Relaxed point defects in CdZnGe2P4 (I-4)

Each is one defect in a periodic cell, named by the atoms that it adds and removes. Nearby atoms may have rearranged, and its site needn't be the most stable one. Unless it was free, the lattice is the bulk crystal's, which may come from another functional.

One interstitial P atom (Cd6Ge12P25Zn6, charge -2, atomic moments summing to 0.5 μB), loosely relaxed in r2SCAN:
49
Lattice="2.7972 -8.3916 -5.4084 2.7972 8.3916 -5.4084 8.3916 -2.7972 5.4084" pbc="T T T"
Cd 5.632 -0.062 -10.733
Zn 5.556 -2.858 -8.099
P 4.355 1.256 -6.954
P 6.918 -1.321 -6.825
P 4.42 -4.339 -6.662
Cd 2.924 2.797 -5.594
Cd 8.445 -2.829 -5.506
Ge 5.812 -5.632 -5.403
Ge 5.593 0.013 -5.43
Ge 11.12 -0.135 -5.293
Cd 3 -2.79 -5.241
P 9.017 -6.135 -4.471
P 6.922 1.365 -4.057
P 4.287 4.284 -4.059
P 4.39 -6.907 -4.019
P 7.3 -4.533 -4.006
P 12.442 -4.366 -4.019
P 9.822 -1.4 -3.902
P 4.319 -1.182 -3.901
Ge 5.683 -2.883 -2.919
Zn 2.867 -5.557 -2.761
Ge 5.597 2.818 -2.777
Ge 5.606 -8.395 -2.696
Ge 11.206 -2.874 -2.726
Zn 8.351 0.018 -2.672
Zn 2.693 0.092 -2.745
Zn 8.929 -6.1 -2.198
Ge 10.682 -7.8 -2.04
P 7.132 4.197 -1.635
P 4.154 -4.035 -1.476
P 7.07 -1.584 -1.487
P 1.457 -1.49 -1.453
P 4.145 1.45 -1.525
P 9.697 1.545 -1.432
P 9.695 -9.771 -1.268
P 7.057 -7.175 -1.299
P 9.888 -4.176 -1.346
Ge 8.492 -2.845 -0.153
Ge 2.82 -2.775 -0.054
Cd 5.707 -0.031 -0.052
Ge 8.242 2.83 -0.083
Cd 5.6 -5.516 -0.038
P 9.754 -1.465 1.182
P 8.334 0.197 1.162
P 7.167 -4.065 1.325
P 4.1 -1.399 1.346
P 9.67 -7.076 1.394
Ge 8.375 -5.583 2.649
Zn 5.672 -2.687 2.574

One interstitial Cd atom (Cd7Ge12P24Zn6, charge +2), loosely relaxed in r2SCAN:
49
Lattice="2.7972 -8.3916 -5.4084 2.7972 8.3916 -5.4084 8.3916 -2.7972 5.4084" pbc="T T T"
Zn 5.615 -2.756 -8.081
Zn 5.616 2.775 -8.098
P 4.324 -4.29 -6.796
P 6.929 -1.261 -6.803
P 4.267 1.31 -6.807
Cd 2.844 -8.374 -5.38
Ge 5.613 -5.608 -5.397
Cd 2.825 -2.816 -5.416
Cd 8.375 -2.746 -5.387
Ge 5.598 0.021 -5.413
Cd 2.942 2.858 -5.371
P 4.332 -6.919 -3.98
P 6.888 -4.248 -4.019
P 4.298 -1.323 -4.03
P 9.91 -1.317 -3.992
P 6.86 1.377 -4.005
P 4.337 4.335 -3.951
P 12.531 -4.189 -3.933
Zn 8.385 0.04 -2.868
Ge 5.503 -2.86 -2.779
Ge 5.607 -8.391 -2.696
Zn 8.295 -5.558 -2.669
Ge 11.185 -2.767 -2.675
Zn 2.922 -0.019 -2.659
Ge 5.621 2.846 -2.685
P 7.023 -1.632 -1.463
P 9.717 -9.703 -1.354
P 7.074 -7.11 -1.401
P 4.121 -4.114 -1.39
P 9.752 -4.143 -1.428
P 1.52 -1.457 -1.395
P 4.161 1.541 -1.412
P 9.774 1.672 -1.428
P 7.054 4.167 -1.389
Cd 8.437 -0.009 -0.132
Ge 8.401 -8.377 0.016
Cd 5.612 -5.613 -0.006
Ge 8.369 -2.954 -0.008
Ge 2.833 -2.775 0.003
Cd 5.506 -0.02 0.005
Ge 8.427 2.981 0.031
P 9.744 -7.083 1.409
P 7.091 -4.183 1.448
P 4.113 -1.48 1.453
P 9.679 -1.528 1.479
P 7.132 1.529 1.466
Ge 8.534 -5.555 2.654
Zn 5.631 -2.792 2.722
Ge 8.404 -0.001 2.861

One interstitial Zn atom (Cd6Ge12P24Zn7, charge +2), loosely relaxed in r2SCAN:
49
Lattice="2.7972 -8.3916 -5.4084 2.7972 8.3916 -5.4084 8.3916 -2.7972 5.4084" pbc="T T T"
Zn 5.692 -2.804 -8.165
P 4.296 -4.404 -6.865
P 6.926 -1.29 -6.843
P 4.285 1.313 -6.843
Cd 8.41 -2.791 -5.466
Ge 5.654 -5.614 -5.354
Ge 5.606 0.005 -5.443
Cd 2.826 -2.806 -5.249
P 12.433 -4.228 -4.063
P 9.859 -1.273 -4.074
P 4.307 4.234 -4.055
P 4.323 -6.926 -3.982
P 6.923 -4.22 -4.024
P 4.362 -1.321 -3.993
P 6.889 1.328 -4.026
Ge 11.162 -2.655 -2.762
Ge 5.618 -8.416 -2.73
Zn 2.836 -5.587 -2.703
Zn 8.327 -5.6 -2.743
Ge 5.63 -2.801 -2.688
Zn 2.836 -0.05 -2.685
Zn 8.375 0.012 -2.742
Ge 5.579 2.773 -2.749
Zn 8.393 5.558 -2.735
Zn 11.276 -5.6 -2.533
P 9.73 -4.056 -1.477
P 9.745 1.468 -1.469
P 7.032 4.078 -1.473
P 9.723 -9.763 -1.412
P 7.085 -7.116 -1.443
P 4.17 -4.109 -1.417
P 1.495 -1.549 -1.429
P 7.116 -1.511 -1.406
P 4.126 1.506 -1.413
Ge 8.393 2.776 -0.15
Ge 8.417 -8.394 -0.052
Cd 5.619 -5.63 -0.02
Ge 2.828 -2.829 -0.026
Ge 8.382 -2.831 0.032
Cd 0.124 0.01 -0.044
Cd 5.556 -0.048 -0.044
Cd 11.181 -0.017 -0.028
P 9.696 -7.106 1.403
P 7.101 -4.168 1.405
P 9.764 -1.557 1.378
P 4.103 -1.497 1.402
P 7.178 1.418 1.388
Ge 8.415 -5.621 2.676
Ge 8.436 -0.183 2.674

One interstitial Ge atom (Cd6Ge13P24Zn6, charge +4), loosely relaxed in r2SCAN:
49
Lattice="2.7972 -8.3916 -5.4084 2.7972 8.3916 -5.4084 8.3916 -2.7972 5.4084" pbc="T T T"
Zn 5.599 -2.787 -8.161
Ge 8.129 -0.024 -8.116
Zn 5.539 2.785 -8.141
P 6.823 -1.337 -6.774
P 4.262 1.312 -6.826
P 4.365 -4.212 -6.74
Ge 5.631 -5.581 -5.384
Cd 8.369 -2.773 -5.41
Ge 5.544 0.014 -5.406
Cd 2.832 2.844 -5.428
Cd 2.791 8.212 -5.364
Cd 2.839 -2.786 -5.339
Ge 11.152 -0.016 -5.249
P 4.2 -6.901 -4.088
P 6.903 -4.255 -3.985
P 12.391 -4.32 -3.976
P 4.312 -1.302 -3.955
P 6.922 1.305 -4.045
P 4.347 4.313 -4.018
P 9.848 -1.372 -3.948
Ge 8.397 -8.423 -2.973
Ge 5.616 2.782 -2.777
Ge 5.609 -2.784 -2.726
Ge 11.177 -2.787 -2.664
Zn 2.812 -0.005 -2.696
Zn 8.375 0.008 -2.713
Ge 11.173 2.779 -2.695
Zn 8.357 5.373 -2.705
Zn 8.438 -5.359 -2.648
P 7.052 -7.22 -1.489
P 4.151 -4.129 -1.505
P 1.471 -1.509 -1.453
P 9.718 -9.59 -1.422
P 7.118 -1.545 -1.417
P 9.709 1.478 -1.427
P 4.103 1.556 -1.447
P 6.978 4.063 -1.391
P 9.785 -4.053 -1.299
Cd 5.587 -0.006 -0.307
Ge 2.79 -2.876 -0.149
Ge 8.386 2.806 -0.1
Ge 8.441 -2.748 0.048
Cd 5.554 -5.487 0.05
P 9.68 -7.024 1.422
P 7.148 -4.122 1.393
P 9.772 -1.435 1.424
P 3.973 -1.52 1.506
P 7.202 1.524 1.579
Ge 8.635 0.039 2.782

One interstitial Ge atom (Cd6Ge13P24Zn6, charge +2), loosely relaxed in r2SCAN:
49
Lattice="2.7972 -8.3916 -5.4084 2.7972 8.3916 -5.4084 8.3916 -2.7972 5.4084" pbc="T T T"
Zn 5.626 -2.738 -8.126
Zn 5.583 2.79 -8.103
P 6.935 -1.264 -6.819
P 4.263 1.305 -6.809
P 4.307 -4.154 -6.738
Ge 5.568 -5.514 -5.367
Cd 8.352 -2.735 -5.359
Ge 5.597 0.021 -5.414
Ge 11.149 0.033 -5.366
Cd 2.822 2.823 -5.402
Cd 8.364 2.816 -5.38
Cd 2.798 8.367 -5.388
Cd 2.764 -2.749 -5.331
P 4.291 -6.906 -4.004
P 12.467 -4.272 -3.995
P 6.907 -4.247 -3.962
P 4.326 -1.309 -3.986
P 9.887 -1.323 -3.972
P 6.874 1.343 -3.98
P 4.315 4.331 -4.014
Zn 2.755 -0.053 -2.758
Ge 5.547 2.813 -2.755
Ge 5.592 -8.319 -2.664
Zn 8.378 -5.606 -2.696
Ge 5.583 -2.8 -2.705
Ge 11.205 -2.784 -2.706
Zn 8.385 0.02 -2.709
Ge 11.201 2.776 -2.659
Zn 8.205 5.321 -2.542
P 3.927 1.638 -1.551
P 9.714 -9.648 -1.371
P 7.057 -7.054 -1.372
P 4.133 -4.097 -1.419
P 9.758 -4.124 -1.45
P 1.472 -1.487 -1.405
P 7.067 -1.505 -1.405
P 9.711 1.49 -1.402
P 6.916 3.977 -1.268
Cd 5.439 0.262 -0.299
Ge 2.823 -2.794 -0.044
Ge 8.462 -2.839 -0.049
Ge 8.398 2.746 0.025
P 9.683 -7.057 1.437
P 7.113 -4.137 1.434
P 9.706 -1.452 1.413
P 4.096 -1.441 1.44
Ge 6.635 -1.357 1.436
P 7.104 1.418 1.456
Ge 8.532 0.076 2.827

One interstitial Ge atom (Cd6Ge13P24Zn6, charge +3, atomic moments summing to 0.5 μB), relaxed in r2SCAN:
49
Lattice="2.7972 -8.3916 -5.4084 2.7972 8.3916 -5.4084 8.3916 -2.7972 5.4084" pbc="T T T"
Zn 5.596 -2.787 -8.153
Ge 8.178 -0.01 -8.121
Zn 5.567 2.782 -8.115
P 4.338 -4.237 -6.774
P 6.848 -1.329 -6.787
P 4.264 1.299 -6.826
Ge 5.619 -5.581 -5.399
Cd 2.826 -2.805 -5.364
Cd 8.375 -2.78 -5.41
Ge 5.554 0.005 -5.406
Cd 2.826 2.831 -5.44
Cd 2.811 8.257 -5.357
Ge 11.166 -0.01 -5.25
Cd 8.341 2.882 -5.341
P 4.227 -6.895 -4.06
P 6.898 -4.26 -3.991
P 12.419 -4.296 -3.983
P 4.31 -1.326 -3.974
P 6.895 1.31 -4.018
P 4.318 4.293 -4.019
P 9.851 -1.365 -3.947
Ge 8.389 -8.393 -2.903
Ge 5.596 2.793 -2.759
Ge 5.604 -2.798 -2.721
Ge 11.178 -2.796 -2.673
Zn 2.812 -0.021 -2.712
Zn 8.377 0.014 -2.71
Ge 11.181 2.788 -2.701
Zn 8.375 5.438 -2.712
Zn 8.41 -5.418 -2.647
P 4.142 -4.115 -1.463
P 4.096 1.546 -1.453
P 9.75 -9.63 -1.389
P 7.011 -7.159 -1.405
P 1.468 -1.502 -1.442
P 7.113 -1.544 -1.433
P 9.712 1.493 -1.428
P 7 4.083 -1.409
P 9.769 -4.075 -1.329
Cd 5.59 -0.004 -0.285
Ge 2.774 -2.858 -0.108
Ge 8.4 2.829 -0.088
Ge 8.429 -2.769 0.025
P 9.7 -7.037 1.446
P 7.138 -4.121 1.398
P 4.014 -1.474 1.438
P 9.77 -1.46 1.402
P 7.181 1.496 1.501
Ge 8.601 0.014 2.734

One interstitial Ge atom (Cd6Ge13P24Zn6, charge +1, atomic moments summing to 0.5 μB), loosely relaxed in r2SCAN:
49
Lattice="2.7972 -8.3916 -5.4084 2.7972 8.3916 -5.4084 8.3916 -2.7972 5.4084" pbc="T T T"
Zn 5.648 -2.708 -8.126
Zn 5.586 2.804 -8.095
P 4.317 -4.15 -6.791
P 6.935 -1.22 -6.814
P 4.259 1.322 -6.802
Ge 5.55 -5.496 -5.39
Cd 2.792 -2.759 -5.356
Cd 8.334 -2.708 -5.351
Ge 5.586 0.033 -5.403
Ge 11.171 0.018 -5.398
Cd 2.812 2.826 -5.379
Cd 8.399 2.846 -5.339
P 4.25 -6.857 -4.017
P 6.896 -4.247 -3.968
P 12.496 -4.237 -4.009
P 4.317 -1.306 -3.98
P 9.9 -1.308 -3.977
P 6.868 1.358 -3.973
P 4.322 4.331 -4.006
Ge 5.557 -8.266 -2.692
Zn 8.383 -5.609 -2.706
Ge 5.579 -2.805 -2.702
Ge 11.214 -2.778 -2.711
Zn 2.738 -0.061 -2.749
Zn 8.383 0.023 -2.703
Ge 11.231 2.723 -2.689
Ge 5.524 2.799 -2.731
Zn 8.159 5.302 -2.502
P 9.766 -4.131 -1.466
P 3.929 1.601 -1.521
P 9.713 -9.67 -1.418
P 7.054 -7.039 -1.368
P 4.138 -4.1 -1.397
P 1.481 -1.527 -1.406
P 7.07 -1.513 -1.421
P 9.709 1.489 -1.391
P 6.887 3.961 -1.232
Cd 5.484 0.252 -0.256
Ge 8.47 -2.848 -0.058
Ge 2.843 -2.778 -0.016
Cd 0.025 -0.011 -0.024
Ge 8.415 2.761 0.046
P 9.728 -7.096 1.409
Ge 6.57 -1.525 1.432
P 9.698 -1.468 1.406
P 7.094 1.442 1.424
P 7.142 -4.12 1.495
P 4.077 -1.416 1.48
Ge 8.493 0.072 2.774

P in place of one Cd atom (Cd5Ge12P25Zn6, charge +1), loosely relaxed in r2SCAN:
48
Lattice="2.7972 -8.3916 -5.4084 2.7972 8.3916 -5.4084 8.3916 -2.7972 5.4084" pbc="T T T"
Zn 5.684 -2.763 -8.172
Ge 8.324 -0.075 -8.177
Zn 5.5 2.744 -8.218
P 4.264 -4.252 -6.901
P 6.913 -1.311 -6.786
P 4.256 1.32 -6.797
Ge 5.523 -5.624 -5.526
Cd 8.381 -2.856 -5.399
Ge 5.566 -0.006 -5.393
Ge 5.741 5.458 -5.378
Cd 2.786 2.784 -5.332
Cd 8.399 2.816 -5.324
P 4.094 -7.124 -4.227
P 12.675 -4.115 -4.146
P 6.8 -4.334 -4.043
P 4.266 -1.35 -3.977
P 9.847 -1.304 -4.021
P 6.888 1.302 -3.977
P 4.365 4.223 -3.982
Ge 11.233 -2.708 -2.769
Zn 8.375 -5.567 -2.749
Ge 5.582 -2.835 -2.717
Zn 8.363 -0.034 -2.677
Ge 5.617 2.762 -2.676
Zn 2.769 -0.032 -2.649
Ge 11.212 2.831 -2.627
P 6.932 -7.012 -1.512
P 4.155 -4.215 -1.477
P 9.76 -4.077 -1.49
P 7.041 -1.539 -1.394
P 4.135 1.467 -1.4
P 9.747 1.468 -1.405
P 7.093 4.091 -1.413
P 9.685 -9.574 -1.189
P 1.549 -1.553 -1.178
Ge 8.466 2.82 -0.052
Ge 8.231 -8.244 -0.022
Cd 11.184 -5.587 -0.033
Ge 8.424 -2.805 -0.012
Cd 5.637 0.021 0.034
P 9.632 -6.994 1.395
P 4.163 -1.495 1.446
P 7.158 1.531 1.422
P 7.134 -4.097 1.463
P 9.663 -1.483 1.469
Ge 8.354 0.003 2.743
Zn 5.68 -2.735 2.81
P 8.421 -2.876 5.191

P in place of one Cd atom (Cd5Ge12P25Zn6, charge +2, atomic moments summing to 0.5 μB), loosely relaxed in r2SCAN:
48
Lattice="2.7972 -8.3916 -5.4084 2.7972 8.3916 -5.4084 8.3916 -2.7972 5.4084" pbc="T T T"
Zn 5.517 2.768 -8.16
Zn 5.676 -2.776 -8.147
Ge 8.348 -0.092 -8.125
P 4.263 -4.258 -6.878
P 6.907 -1.324 -6.766
P 4.271 1.31 -6.794
Ge 5.546 -5.615 -5.513
Cd 8.362 -2.88 -5.373
Ge 5.569 -0.006 -5.38
Ge 11.097 0.065 -5.379
Cd 2.803 2.799 -5.372
Cd 8.381 2.798 -5.399
Ge 5.664 5.54 -5.351
P 4.131 -7.088 -4.163
P 12.659 -4.135 -4.123
P 6.787 -4.345 -3.993
P 4.256 -1.342 -3.975
P 9.857 -1.338 -4.008
P 6.895 1.313 -3.992
P 4.335 4.238 -3.982
Zn 8.385 -5.58 -2.733
Ge 5.568 -2.809 -2.707
Ge 11.227 -2.719 -2.733
Zn 2.78 0.021 -2.68
Zn 8.366 -0.026 -2.697
Ge 5.616 2.768 -2.698
Ge 11.155 2.826 -2.686
Zn 8.433 5.582 -2.66
P 7.013 -7.081 -1.483
P 4.103 -4.13 -1.451
P 9.762 -4.093 -1.479
P 7.048 -1.523 -1.408
P 4.142 1.478 -1.405
P 9.744 1.468 -1.427
P 7.072 4.086 -1.407
P 9.727 -9.662 -1.285
P 1.458 -1.467 -1.247
Ge 8.461 2.808 -0.071
Cd 11.185 -5.587 -0.024
Ge 8.423 -2.802 -0.039
Cd 5.65 0.033 0.024
P 9.664 -7.013 1.41
P 7.109 -4.109 1.397
P 4.155 -1.468 1.438
P 9.684 -1.478 1.415
P 7.17 1.529 1.429
Ge 8.418 -0.001 2.701
P 8.417 -2.836 5.321

P in place of one Zn atom (Cd6Ge12P25Zn5, charge +3), relaxed in r2SCAN:
48
Lattice="2.7972 -8.3916 -5.4084 2.7972 8.3916 -5.4084 8.3916 -2.7972 5.4084" pbc="T T T"
Zn 5.579 -2.78 -8.11
Ge 8.418 -0.032 -8.018
P 4.246 -4.288 -6.857
P 4.318 1.399 -6.852
P 6.914 -1.303 -6.795
Ge 5.574 -5.513 -5.433
Cd 2.853 -2.773 -5.445
Cd 8.405 -2.812 -5.41
Ge 11.223 -0.098 -5.439
Ge 5.673 0.041 -5.39
Cd 8.403 2.736 -5.373
Ge 5.504 5.571 -5.378
P 4.228 -6.877 -3.96
P 6.906 -4.281 -3.998
P 12.497 -4.268 -4.01
P 4.282 -1.278 -4.031
P 9.879 -1.318 -4.002
P 4.266 4.252 -3.952
P 6.88 1.359 -3.936
Ge 5.6 -2.789 -2.815
Ge 11.19 -2.793 -2.792
P 2.809 -5.596 -2.707
Zn 8.455 -5.59 -2.718
Zn 2.787 0.017 -2.708
Zn 8.353 -0.024 -2.687
Zn 8.384 5.561 -2.723
Ge 5.556 2.8 -2.65
Ge 11.174 2.791 -2.635
P 9.751 -9.719 -1.471
P 7.124 -7.078 -1.387
P 4.071 -4.175 -1.444
P 9.763 -4.061 -1.409
P 1.478 -1.495 -1.407
P 6.999 -1.547 -1.404
P 4.075 1.485 -1.367
P 9.698 1.479 -1.406
P 7.058 4.094 -1.413
Ge 8.393 -2.802 -0.028
Cd 5.588 0.005 0.008
Cd 11.166 0.047 0.032
Ge 8.382 2.803 -0.012
Cd 11.152 5.583 -0.024
P 9.795 -7.125 1.437
P 7.131 -4.166 1.382
P 4.069 -1.465 1.393
P 9.697 -1.49 1.382
P 7.105 1.462 1.386
Ge 8.407 -0.003 2.65

Cd in place of one P atom (Cd7Ge12P23Zn6, charge +1), relaxed in r2SCAN:
48
Lattice="2.7972 -8.3916 -5.4084 2.7972 8.3916 -5.4084 8.3916 -2.7972 5.4084" pbc="T T T"
Zn 5.528 -2.916 -8.224
Ge 8.364 -0.081 -8.173
Zn 5.554 2.756 -8.117
P 6.905 -1.467 -7.006
P 4.227 1.234 -6.86
P 4.228 -4.286 -6.809
Ge 5.677 -0.118 -5.635
Ge 5.538 -5.588 -5.392
Ge 11.208 -0.015 -5.399
Cd 2.823 2.734 -5.395
Cd 8.273 -2.73 -5.338
P 4.339 -1.281 -4.059
P 4.277 -6.948 -3.989
P 6.856 -4.282 -3.977
P 12.49 -4.283 -4.015
P 9.917 -1.368 -4.013
P 4.325 4.225 -4.039
Cd 6.902 1.27 -3.921
Ge 5.569 -2.781 -2.755
Zn 8.351 -5.622 -2.697
Ge 11.174 -2.866 -2.713
Zn 2.86 0.056 -2.729
Zn 8.366 5.633 -2.672
Ge 5.637 2.98 -2.539
Zn 8.752 -0.203 -2.413
P 9.729 -9.69 -1.399
P 7.041 -7.205 -1.429
P 4.095 -4.092 -1.43
P 9.669 -4.107 -1.401
P 1.518 -1.476 -1.444
P 7.035 -1.471 -1.423
P 4.122 1.603 -1.399
P 9.745 1.576 -1.362
P 7.063 4.259 -1.266
Cd 5.831 -5.423 -0.228
Cd 11.171 -5.568 0.016
Ge 2.79 -2.795 -0.007
Ge 8.382 -2.769 0.011
Cd 0.015 -0.024 -0.016
Cd 5.563 0.056 -0.03
Ge 8.342 2.839 0.028
P 9.685 -7.057 1.415
P 4.123 -1.474 1.365
P 9.667 -1.446 1.432
P 7.074 1.469 1.413
P 7.084 -4.094 1.458
Ge 8.427 -5.575 2.701
Ge 8.368 0.014 2.721

Cd in place of one P atom (Cd7Ge12P23Zn6, charge +3), relaxed in r2SCAN:
48
Lattice="2.7972 -8.3916 -5.4084 2.7972 8.3916 -5.4084 8.3916 -2.7972 5.4084" pbc="T T T"
Zn 5.507 -2.86 -8.149
P 6.967 -1.403 -6.933
P 4.267 1.272 -6.863
P 4.247 -4.306 -6.806
Ge 5.574 -0.162 -5.594
Ge 5.548 -5.587 -5.377
Cd 8.328 -2.77 -5.331
P 4.284 4.278 -4.078
P 4.278 -6.941 -3.998
P 6.881 -4.294 -3.985
P 12.5 -4.282 -4.031
P 9.959 -1.399 -4.035
P 4.333 -1.301 -4.029
Cd 6.993 1.281 -3.803
Ge 5.592 -8.415 -2.758
Zn 2.797 0.034 -2.751
Zn 2.789 -5.606 -2.722
Zn 8.375 -5.619 -2.692
Ge 11.195 -2.882 -2.691
Ge 5.593 -2.808 -2.739
Ge 5.44 3.088 -2.505
Zn 8.777 -0.299 -2.414
P 1.491 -1.474 -1.45
P 9.733 -9.689 -1.404
P 7.062 -7.177 -1.417
P 4.095 -4.091 -1.427
P 9.679 -4.098 -1.395
P 7.031 -1.48 -1.42
P 4.101 1.558 -1.435
P 9.71 1.556 -1.422
P 7.086 4.181 -1.367
Cd 5.811 -5.431 -0.222
Ge 8.431 -8.398 0.004
Cd 11.152 -5.593 -0.006
Ge 8.378 -2.776 0.011
Ge 2.803 -2.748 -0.028
Cd 11.178 -0.055 -0.017
Cd 0.014 -0.012 -0.022
Cd 5.571 0.054 -0.03
Ge 8.348 2.793 0.039
P 9.69 -7.062 1.424
P 9.665 -1.45 1.411
P 4.114 -1.447 1.369
P 7.065 1.459 1.42
P 7.075 -4.1 1.451
Ge 8.418 -5.578 2.687
Zn 5.583 -2.724 2.703
Ge 8.372 0.005 2.71

Cd in place of one P atom (Cd7Ge12P23Zn6, charge -1), loosely relaxed in r2SCAN:
48
Lattice="2.7972 -8.3916 -5.4084 2.7972 8.3916 -5.4084 8.3916 -2.7972 5.4084" pbc="T T T"
Zn 5.543 -2.86 -8.183
Ge 8.346 -0.061 -8.125
Zn 5.539 2.775 -8.046
P 6.844 -1.385 -6.926
P 4.167 1.217 -6.872
P 4.21 -4.285 -6.809
Ge 5.567 -0.032 -5.532
Ge 5.49 -5.598 -5.361
Cd 8.275 -2.75 -5.395
Cd 2.882 2.781 -5.382
Ge 5.597 5.562 -5.38
Cd 2.825 8.357 -5.412
P 9.905 -1.381 -4.057
P 6.836 -4.274 -3.986
P 12.486 -4.297 -4.026
P 4.275 -1.351 -4.029
Cd 7.009 1.272 -3.956
P 4.303 4.272 -3.975
P 4.234 -6.938 -3.938
Zn 8.39 -5.596 -2.758
Ge 11.166 -2.848 -2.78
Ge 5.56 -2.8 -2.707
Zn 2.854 0.025 -2.704
Zn 8.355 5.607 -2.673
Zn 8.755 -0.023 -2.625
Ge 5.573 2.838 -2.599
P 7.113 -7.17 -1.504
P 7.083 -1.414 -1.491
P 9.751 -9.703 -1.411
P 9.675 -4.082 -1.435
P 1.533 -1.5 -1.42
P 4.154 -4.157 -1.327
P 4.049 1.581 -1.344
P 9.827 1.569 -1.331
P 7.029 4.186 -1.323
Ge 8.406 -8.416 -0.02
Cd 5.862 -5.6 -0.043
Cd 11.126 -5.584 0.001
Ge 8.4 -2.718 -0.032
Cd 5.567 0.035 -0.039
Ge 8.382 2.834 -0.026
P 9.665 -7.07 1.428
P 7.131 -4.046 1.424
P 4.101 -1.463 1.39
P 9.72 -1.441 1.41
P 7.108 1.474 1.373
Ge 8.422 -5.55 2.704
Ge 8.389 0.004 2.686

Cd in place of one P atom (Cd7Ge12P23Zn6, charge -3), loosely relaxed in r2SCAN:
48
Lattice="2.7972 -8.3916 -5.4084 2.7972 8.3916 -5.4084 8.3916 -2.7972 5.4084" pbc="T T T"
Zn 5.567 -2.889 -8.145
Ge 8.413 -0.068 -8.091
Zn 5.614 2.781 -7.991
P 6.865 -1.384 -6.907
P 4.192 1.223 -6.856
P 4.121 -4.25 -6.797
Ge 5.513 -0.08 -5.502
Ge 5.417 -5.569 -5.363
Cd 8.276 -2.781 -5.369
Cd 2.836 8.325 -5.389
Ge 5.668 5.533 -5.344
Cd 2.913 2.639 -5.205
Cd 8.499 2.657 -5.116
P 4.083 -1.383 -4.155
P 9.941 -1.408 -4.063
P 12.487 -4.327 -3.99
P 6.755 -4.241 -3.987
P 4.251 -6.97 -3.908
P 4.35 4.257 -3.932
Cd 6.9 0.993 -3.755
Ge 5.477 -2.669 -2.779
Zn 8.321 -5.566 -2.734
Ge 11.161 -2.863 -2.743
Zn 2.772 0.017 -2.721
Zn 8.448 5.492 -2.679
Zn 8.937 0.035 -2.628
Ge 11.224 2.733 -2.557
Ge 5.603 2.805 -2.594
P 6.951 -1.034 -1.884
P 9.531 -3.96 -1.472
P 9.765 -9.722 -1.397
P 7.079 -7.116 -1.406
P 1.574 -1.552 -1.354
P 3.959 1.626 -1.364
P 4.261 -4.157 -1.277
P 7.047 4.152 -1.296
P 9.883 1.47 -1.128
Cd 10.886 -5.563 -0.081
Ge 8.044 -2.634 -0.092
Cd 5.511 0.068 -0.103
Ge 8.432 -8.42 -0.009
Ge 8.365 2.783 0.028
P 4.19 -1.495 1.429
P 9.593 -1.531 1.397
P 7.04 1.457 1.405
P 9.689 -7.128 1.492
P 7.257 -4.188 1.539
Ge 8.379 -0.02 2.671

Cd in place of one P atom (Cd7Ge12P23Zn6, charge +2, atomic moments summing to 0.6 μB), relaxed in r2SCAN:
48
Lattice="2.7972 -8.3916 -5.4084 2.7972 8.3916 -5.4084 8.3916 -2.7972 5.4084" pbc="T T T"
Zn 5.518 -2.879 -8.179
Ge 8.376 -0.051 -8.173
Zn 5.577 2.773 -8.123
P 6.937 -1.43 -6.966
P 4.249 1.257 -6.861
P 4.239 -4.296 -6.807
Ge 5.623 -0.136 -5.601
Ge 5.547 -5.588 -5.388
Cd 2.802 2.743 -5.414
Cd 8.298 -2.752 -5.335
P 4.297 4.259 -4.058
P 4.278 -6.943 -3.996
P 6.869 -4.29 -3.979
P 12.497 -4.284 -4.023
P 9.949 -1.394 -4.032
P 4.333 -1.294 -4.042
Cd 6.958 1.276 -3.858
Zn 8.365 -5.623 -2.693
Ge 11.189 -2.878 -2.698
Ge 5.584 -2.791 -2.746
Zn 2.817 0.036 -2.74
Ge 5.533 3.029 -2.533
Zn 8.772 -0.266 -2.426
P 9.734 -9.685 -1.4
P 7.047 -7.191 -1.421
P 4.096 -4.087 -1.427
P 9.675 -4.105 -1.396
P 1.496 -1.481 -1.445
P 7.038 -1.474 -1.422
P 4.105 1.574 -1.423
P 9.719 1.561 -1.401
P 7.071 4.22 -1.313
Cd 5.823 -5.42 -0.227
Ge 8.423 -8.399 0.006
Cd 11.163 -5.583 0.007
Ge 2.796 -2.77 -0.016
Ge 8.382 -2.773 0.012
Cd 0.013 -0.015 -0.019
Cd 5.567 0.055 -0.034
Ge 8.346 2.816 0.032
P 9.688 -7.061 1.423
P 4.121 -1.461 1.367
P 9.667 -1.446 1.42
P 7.069 1.464 1.415
P 7.077 -4.092 1.457
Ge 8.417 -5.578 2.692
Zn 5.574 -2.737 2.727
Ge 8.372 0.012 2.714

Cd in place of one P atom (Cd7Ge12P23Zn6, charge -2, atomic moments summing to 0.5 μB), relaxed in r2SCAN:
48
Lattice="2.7972 -8.3916 -5.4084 2.7972 8.3916 -5.4084 8.3916 -2.7972 5.4084" pbc="T T T"
Zn 5.53 -2.869 -8.149
Ge 8.346 -0.074 -8.098
Zn 5.53 2.765 -8.023
P 6.828 -1.385 -6.897
P 4.164 1.213 -6.857
P 4.179 -4.292 -6.786
Ge 5.556 -0.021 -5.5
Cd 8.256 -2.761 -5.366
Ge 11.178 -0.04 -5.395
Ge 5.599 5.543 -5.36
Cd 2.814 8.336 -5.396
Ge 5.47 -5.61 -5.349
Cd 2.885 2.751 -5.328
P 4.224 -1.341 -4.055
P 6.795 -4.268 -3.967
P 12.476 -4.32 -4.007
P 9.885 -1.399 -4.016
P 4.225 -6.959 -3.919
Cd 7.009 1.21 -3.9
P 4.294 4.281 -3.94
Ge 11.156 -2.861 -2.761
Zn 8.334 -5.6 -2.735
Ge 5.514 -2.768 -2.698
Zn 2.823 0.014 -2.696
Zn 8.349 5.565 -2.65
Zn 8.706 -0.064 -2.583
Ge 5.586 2.829 -2.617
Ge 11.186 2.793 -2.649
P 7.08 -7.166 -1.452
P 7.065 -1.406 -1.477
P 9.728 -9.717 -1.387
P 9.636 -4.087 -1.44
P 1.526 -1.528 -1.395
P 4.028 1.588 -1.35
P 4.151 -4.176 -1.311
P 9.8 1.508 -1.272
P 7.011 4.164 -1.292
Cd 5.781 -5.611 0.033
Cd 11.071 -5.588 0.01
Ge 8.342 -2.747 -0.012
Cd 5.545 0.04 -0.043
Ge 8.365 2.802 0.003
P 4.109 -1.48 1.417
P 9.681 -1.462 1.427
P 7.072 1.465 1.406
P 9.651 -7.091 1.458
P 7.136 -4.09 1.47
Ge 8.365 -0.009 2.704
